Relaxed structures: Pmmn Ag3Sn(100) on Fm-3m Li2S(111)

4 cells of Ag3Sn(100) on 9 of Li2S(111), with [010] along [10-1]; the film is strained by +0.7% and −0.3% in the plane and +0.1% along its normal. The learned potential PET-MAD placed the film on the substrate, for up to three pairs of terminations. DFT then relaxed up to 6 Å on each side of the interface, with the rest of the substrate held and the rest of the film rigid, and the same atoms of each slab alone.

The interface (60 Ag, 108 Li, 54 S and 20 Sn atoms), relaxed in r2SCAN+rVV10:
242
Lattice="12.0062 0 0 -6.0031 10.3977 0 0 0 43.2" pbc="T T F"
Li 0.004 0.002 6.588
Li 4.006 0.002 6.588
Li 8.008 0.002 6.588
Li -1.997 3.468 6.588
Li 2.005 3.468 6.588
Li 6.007 3.468 6.588
Li -3.998 6.934 6.588
Li 0.004 6.934 6.588
Li 4.006 6.934 6.588
S 2.005 1.157 7.249
S 6.007 1.157 7.249
S 10.009 1.157 7.249
S 0.004 4.623 7.249
S 4.006 4.623 7.249
S 8.008 4.623 7.249
S -1.998 8.089 7.249
S 2.005 8.089 7.249
S 6.007 8.089 7.249
Li 0.004 2.313 8.094
Li 4.006 2.313 8.094
Li 8.008 2.313 8.094
Li -1.997 5.779 8.094
Li 2.005 5.779 8.094
Li 6.007 5.779 8.094
Li -3.998 9.245 8.094
Li 0.004 9.245 8.094
Li 4.006 9.245 8.094
Li 2.002 1.155 9.705
Li 6.004 1.155 9.705
Li 10.006 1.155 9.705
Li 0.001 4.621 9.705
Li 4.003 4.621 9.705
Li 8.005 4.621 9.705
Li -2 8.086 9.705
Li 2.002 8.086 9.705
Li 6.004 8.086 9.705
S 0.001 2.311 10.533
S 4.003 2.311 10.533
S 8.005 2.311 10.533
S -2 5.777 10.533
S 2.002 5.777 10.533
S 6.004 5.777 10.533
S -4.001 9.242 10.533
S 0.001 9.242 10.533
S 4.003 9.242 10.533
Li 0 0 11.333
Li 4.002 0 11.333
Li 8.004 0 11.333
Li -2.001 3.466 11.333
Li 2.001 3.466 11.333
Li 6.003 3.466 11.333
Li -4.002 6.932 11.333
Li 0 6.932 11.333
Li 4.002 6.932 11.333
Li 0 2.311 12.967
Li 4.002 2.311 12.967
Li 8.004 2.311 12.967
Li -2.001 5.777 12.967
Li 2.001 5.777 12.967
Li 6.003 5.777 12.967
Li -4.002 9.242 12.967
Li 0 9.242 12.967
Li 4.002 9.242 12.967
S 0 0 13.784
S 4.002 0 13.784
S 8.004 0 13.784
S -2.001 3.466 13.784
S 2.001 3.466 13.784
S 6.003 3.466 13.784
S -4.002 6.932 13.784
S 0 6.932 13.784
S 4.002 6.932 13.784
Li 2.001 1.155 14.601
Li 6.003 1.155 14.601
Li 10.005 1.155 14.601
Li 0 4.621 14.601
Li 4.002 4.621 14.601
Li 8.004 4.621 14.601
Li -2.001 8.087 14.601
Li 2.001 8.087 14.601
Li 6.003 8.087 14.601
Li 0 0 16.235
Li 4.002 0 16.235
Li 8.004 0 16.235
Li -2.001 3.466 16.235
Li 2.001 3.466 16.235
Li 6.003 3.466 16.235
Li -4.002 6.932 16.235
Li 0 6.932 16.235
Li 4.002 6.932 16.235
S 2.001 1.155 17.052
S 6.003 1.155 17.052
S 10.005 1.155 17.052
S 0 4.621 17.052
S 4.002 4.621 17.052
S 8.004 4.621 17.052
S -2.001 8.087 17.052
S 2.001 8.087 17.052
S 6.003 8.087 17.052
Li 0 2.311 17.869
Li 4.002 2.311 17.869
Li 8.004 2.311 17.869
Li -2.001 5.777 17.869
Li 2.001 5.777 17.869
Li 6.003 5.777 17.869
Li -4.002 9.242 17.869
Li 0 9.242 17.869
Li 4.002 9.242 17.869
Li 2.001 1.155 19.502
Li 6.003 1.155 19.502
Li 10.005 1.155 19.502
Li 0 4.621 19.502
Li 4.002 4.621 19.502
Li 8.004 4.621 19.502
Li -2.001 8.087 19.502
Li 2.001 8.087 19.502
Li 6.003 8.087 19.502
S 0.004 2.311 20.31
S 3.997 2.311 20.311
S 8.003 2.315 20.306
S -1.996 5.781 20.313
S 2 5.78 20.328
S 5.998 5.779 20.311
S -4.003 9.245 20.315
S -0.004 9.236 20.321
S 4.005 9.238 20.32
Li 0 0 21.137
Li 8.003 0.002 21.131
Li -2.001 3.47 21.124
Li 2 3.467 21.096
Li 6.001 3.468 21.124
Li -0.004 6.934 21.142
Li 4.005 6.934 21.139
Li 8.002 6.933 21.122
Li -2.002 10.396 21.135
Li -0.022 2.301 22.75
Li 4.02 2.299 22.749
Li 8.003 2.308 22.757
Li -2.005 5.78 22.757
Li 2 5.788 22.769
Li 6.003 5.779 22.754
Li -4.005 9.246 22.761
Li -0.005 9.257 22.781
Li 4.005 9.261 22.778
S 0.002 0.014 23.606
S 3.998 0.009 23.601
S 8.002 0.009 23.555
S -1.991 3.473 23.564
S 2 3.473 23.57
S 5.988 3.469 23.57
S -0.003 6.922 23.65
S 4.006 6.923 23.634
S 7.998 6.931 23.563
Li 2.006 1.137 24.336
Li 5.993 1.164 24.341
Li 10.005 1.17 24.348
Li -0.033 4.618 24.307
Li 4.032 4.623 24.301
Li 8.002 4.65 24.294
Li 2.005 8.088 24.291
Li -2.036 8.085 24.381
Li 6.027 8.089 24.37
Sn 2.023 3.718 26.555
Ag 0.521 6.362 26.709
Ag 3.552 6.362 26.722
Ag 5.043 3.64 26.824
Ag 0.528 1.143 26.891
Ag 3.537 1.145 26.893
Ag -0.983 3.643 26.853
Ag -2.469 6.335 26.943
Ag 6.541 6.332 26.913
Sn -3.967 8.917 26.898
Sn 8.032 3.689 27.006
Ag -0.966 8.904 26.968
Ag 5.032 8.905 26.98
Sn 2.035 9.004 26.99
Ag 6.555 1.136 27.082
Ag 9.53 1.139 27.102
Sn -0.916 5.443 29.249
Ag 2.035 5.447 29.216
Sn 5 5.436 29.238
Ag 2.037 0.266 29.301
Sn 5.005 0.258 29.349
Ag 0.58 2.848 29.284
Ag 3.49 2.862 29.28
Ag 8.037 5.482 29.345
Ag -2.49 8.028 29.328
Ag 0.554 7.98 29.302
Ag 3.513 7.981 29.307
Ag 6.569 8.016 29.321
Ag 8.036 0.238 29.411
Sn 11.085 0.254 29.353
Ag 6.526 2.867 29.356
Ag 9.545 2.881 29.365
Ag 0.527 1.146 31.706
Ag 3.539 1.144 31.707
Ag 6.53 1.146 31.706
Ag 9.543 1.144 31.707
Ag -0.964 3.704 31.706
Sn 2.035 3.713 31.706
Ag 5.039 3.704 31.706
Sn 8.039 3.713 31.706
Ag -2.464 6.343 31.707
Ag 0.527 6.345 31.706
Ag 3.539 6.343 31.707
Ag 6.53 6.345 31.706
Sn -3.968 8.912 31.706
Ag -0.964 8.902 31.706
Sn 2.035 8.912 31.706
Ag 5.039 8.902 31.706
Ag 2.032 0.243 34.096
Ag 8.035 0.243 34.096
Sn 5.032 0.293 34.094
Sn 11.036 0.293 34.094
Ag 0.576 2.868 34.112
Ag 3.493 2.871 34.109
Ag 6.579 2.868 34.112
Ag 9.496 2.871 34.109
Ag 2.032 5.441 34.096
Ag 8.035 5.441 34.096
Sn -0.971 5.492 34.094
Sn 5.032 5.492 34.094
Ag -2.51 8.07 34.109
Ag 0.576 8.067 34.112
Ag 3.493 8.07 34.109
Ag 6.579 8.067 34.112
Ag 0.56 1.125 36.441
Ag 3.511 1.127 36.438
Ag 6.563 1.125 36.441
Ag 9.514 1.127 36.438
Ag -2.493 6.326 36.438
Ag 0.56 6.324 36.441
Ag 3.511 6.326 36.438
Ag 6.563 6.324 36.441
Ag -0.967 3.68 36.456
Ag 5.037 3.68 36.456
Ag -0.967 8.878 36.456
Ag 5.037 8.878 36.456
Sn 2.034 3.697 36.705
Sn 8.037 3.697 36.705
Sn -3.969 8.896 36.705
Sn 2.034 8.896 36.705

The strained slab of Pmmn Ag3Sn(100) alone (60 Ag and 20 Sn atoms), relaxed in r2SCAN+rVV10:
80
Lattice="12.0062 0 0 -6.0031 10.3977 0 0 0 23.04" pbc="T T F"
Sn 2.032 3.731 6.63
Sn 8.036 3.731 6.63
Sn -3.971 8.93 6.631
Sn 2.032 8.93 6.631
Ag -0.971 3.671 6.743
Ag 5.031 3.671 6.743
Ag -0.971 8.869 6.744
Ag 5.031 8.869 6.743
Ag 0.539 1.128 6.758
Ag 3.53 1.138 6.767
Ag 6.543 1.129 6.758
Ag 9.533 1.138 6.766
Ag -2.473 6.336 6.766
Ag 0.539 6.327 6.758
Ag 3.53 6.336 6.767
Ag 6.543 6.327 6.757
Ag 2.038 0.237 9.136
Ag 8.041 0.238 9.136
Sn 5.047 0.254 9.133
Sn 11.05 0.254 9.133
Ag 0.571 2.832 9.119
Ag 3.507 2.836 9.125
Ag 6.573 2.832 9.119
Ag 9.509 2.836 9.125
Ag 2.038 5.436 9.136
Ag 8.041 5.437 9.136
Sn -0.956 5.452 9.133
Sn 5.047 5.452 9.133
Ag -2.497 8.035 9.125
Ag 0.57 8.031 9.119
Ag 3.506 8.035 9.125
Ag 6.573 8.031 9.119
Ag 0.526 1.141 11.519
Ag 3.539 1.139 11.52
Ag 6.529 1.141 11.519
Ag 9.542 1.139 11.52
Ag -0.964 3.699 11.519
Sn 2.035 3.709 11.519
Ag 5.039 3.699 11.519
Sn 8.038 3.709 11.519
Ag -2.464 6.338 11.52
Ag 0.526 6.34 11.519
Ag 3.539 6.338 11.52
Ag 6.529 6.34 11.519
Sn -3.968 8.908 11.519
Ag -0.964 8.898 11.519
Sn 2.035 8.908 11.519
Ag 5.039 8.898 11.519
Ag 2.031 0.238 13.909
Ag 8.034 0.238 13.909
Sn 5.032 0.288 13.907
Sn 11.035 0.288 13.907
Ag 0.575 2.863 13.925
Ag 3.493 2.866 13.922
Ag 6.578 2.863 13.925
Ag 9.496 2.866 13.922
Ag 2.031 5.437 13.909
Ag 8.034 5.437 13.909
Sn -0.971 5.487 13.907
Sn 5.032 5.487 13.907
Ag -2.51 8.065 13.922
Ag 0.575 8.062 13.925
Ag 3.493 8.065 13.922
Ag 6.578 8.062 13.925
Ag 0.559 1.121 16.254
Ag 3.51 1.123 16.251
Ag 6.562 1.121 16.254
Ag 9.513 1.123 16.251
Ag -0.967 3.675 16.27
Ag 5.036 3.675 16.27
Ag -2.493 6.322 16.251
Ag 0.559 6.319 16.254
Ag 3.51 6.322 16.251
Ag 6.562 6.319 16.254
Ag -0.967 8.874 16.27
Ag 5.036 8.874 16.27
Sn 2.033 3.692 16.518
Sn 8.036 3.692 16.518
Sn -3.97 8.891 16.518
Sn 2.033 8.891 16.518
